Relaxed crystal structures

Ba2Mg2MnF10 (C2/m), relaxed in r2SCAN+U:
{"group": "C2/m", "cell": {"a": 18.447, "b": 5.895, "c": 8.14, "beta": 111.19}, "sites": [["Ba", "4i", 0.1176, 0, 0.7242], ["Ba", "4i", 0.2141, 0, 0.3006], ["Mg", "4g", 0, 0.2442, 0], ["Mg", "4i", 0.3235, 0, 0.9909], ["Mn", "4i", 0.4245, 0, 0.556], ["F", "4e", 0.25, 0.25, 0], ["F", "4h", 0, 0.2617, 0.5], ["F", "4i", 0.0208, 0, 0.1757], ["F", "4i", 0.2692, 0, 0.7398], ["F", "4i", 0.363, 0, 0.2513], ["F", "4i", 0.4772, 0, 0.8289], ["F", "8j", 0.1091, 0.245, 0.0154], ["F", "8j", 0.1574, 0.2512, 0.4871]]}

Cs4MnF6 (R-3c), relaxed in r2SCAN+U:
{"group": "R-3c", "cell": {"a": 11.081, "c": 14.167}, "sites": [["Cs", "6a", 0, 0, 0.25], ["Cs", "18e", 0.3639, 0, 0.25], ["Mn", "6b", 0, 0, 0], ["F", "36f", 0.0171, 0.1665, 0.4121]]}

Cs4MnF6 (R-3c), relaxed in r2SCANh:
{"group": "R-3c", "cell": {"a": 11.071, "c": 14.148}, "sites": [["Cs", "6a", 0, 0, 0.25], ["Cs", "18e", 0.3639, 0, 0.25], ["Mn", "6b", 0, 0, 0], ["F", "36f", 0.0171, 0.166, 0.4124]]}

PbMn2F6 (P-31m), relaxed in r2SCAN+U:
{"group": "P-31m", "cell": {"a": 5.596, "c": 5.152}, "sites": [["Pb", "1a", 0, 0, 0], ["Mn", "2d", "1/3", "2/3", 0.5], ["F", "6k", 0.3594, 0, 0.2815]]}

PbMn2F6 (Pnma), relaxed in r2SCAN+U:
{"group": "Pnma", "cell": {"a": 11.678, "b": 8.002, "c": 5.672}, "sites": [["Pb", "4c", 0.0451, 0.25, 0.5498], ["Mn", "8d", 0.143, 0.9965, 0.0529], ["F", "8d", 0.9755, 0.0325, 0.2331], ["F", "8d", 0.2038, 0.0634, 0.3898], ["F", "4c", 0.1428, 0.25, 0.9326], ["F", "4c", 0.8826, 0.25, 0.8342]]}

BaMnGaF7 (C2/c), relaxed in r2SCAN+U:
{"group": "C2/c", "cell": {"a": 13.787, "b": 5.285, "c": 14.646, "beta": 91.2}, "sites": [["Ba", "8f", 0.1901, 0.4554, 0.1212], ["Mn", "4a", 0, 0, 0], ["Mn", "4e", 0, 0.9547, 0.25], ["Ga", "8f", 0.1192, 0.4955, 0.8744], ["F", "8f", 0.0059, 0.3892, 0.6586], ["F", "8f", 0.0572, 0.0847, 0.1286], ["F", "8f", 0.0815, 0.3312, 0.4807], ["F", "8f", 0.1201, 0.2209, 0.2976], ["F", "8f", 0.1291, 0.1989, 0.9527], ["F", "8f", 0.1643, 0.2855, 0.7777], ["F", "8f", 0.2483, 0.443, 0.4114]]}

Ca4MnF10 (R-3m), relaxed in r2SCAN+U:
{"group": "R-3m", "cell": {"a": 3.817, "c": 46.475}, "sites": [["Ca", "6c", 0, 0, 0.2007], ["Ca", "6c", 0, 0, 0.3978], ["Mn", "3a", 0, 0, 0], ["F", "6c", 0, 0, 0.0472], ["F", "6c", 0, 0, 0.1498], ["F", "6c", 0, 0, 0.2517], ["F", "6c", 0, 0, 0.3479], ["F", "6c", 0, 0, 0.4488]]}

Ca4MnF10 (I4/m), relaxed in r2SCAN+U:
{"group": "I4/m", "cell": {"a": 8.516, "c": 5.388}, "sites": [["Mn", "2a", 0, 0, 0], ["Ca", "8h", 0.2016, 0.3996, 0], ["F", "16i", 0.0985, 0.1954, 0.2443], ["F", "4d", 0, 0.5, 0.25]]}

K6MnF8 (Fm-3m), relaxed in r2SCAN+U:
{"group": "Fm-3m", "cell": {"a": 10.476}, "sites": [["K", "24d", 0, 0.25, 0.25], ["Mn", "4a", 0, 0, 0], ["F", "8c", 0.25, 0.25, 0.25], ["F", "24e", 0.2053, 0, 0]]}

K4MnF6 (R-3c), relaxed in r2SCAN+U:
{"group": "R-3c", "cell": {"a": 10.123, "c": 12.628}, "sites": [["K", "6a", 0, 0, 0.25], ["K", "18e", 0.3648, 0, 0.25], ["Mn", "6b", 0, 0, 0], ["F", "36f", 0.025, 0.182, 0.4019]]}
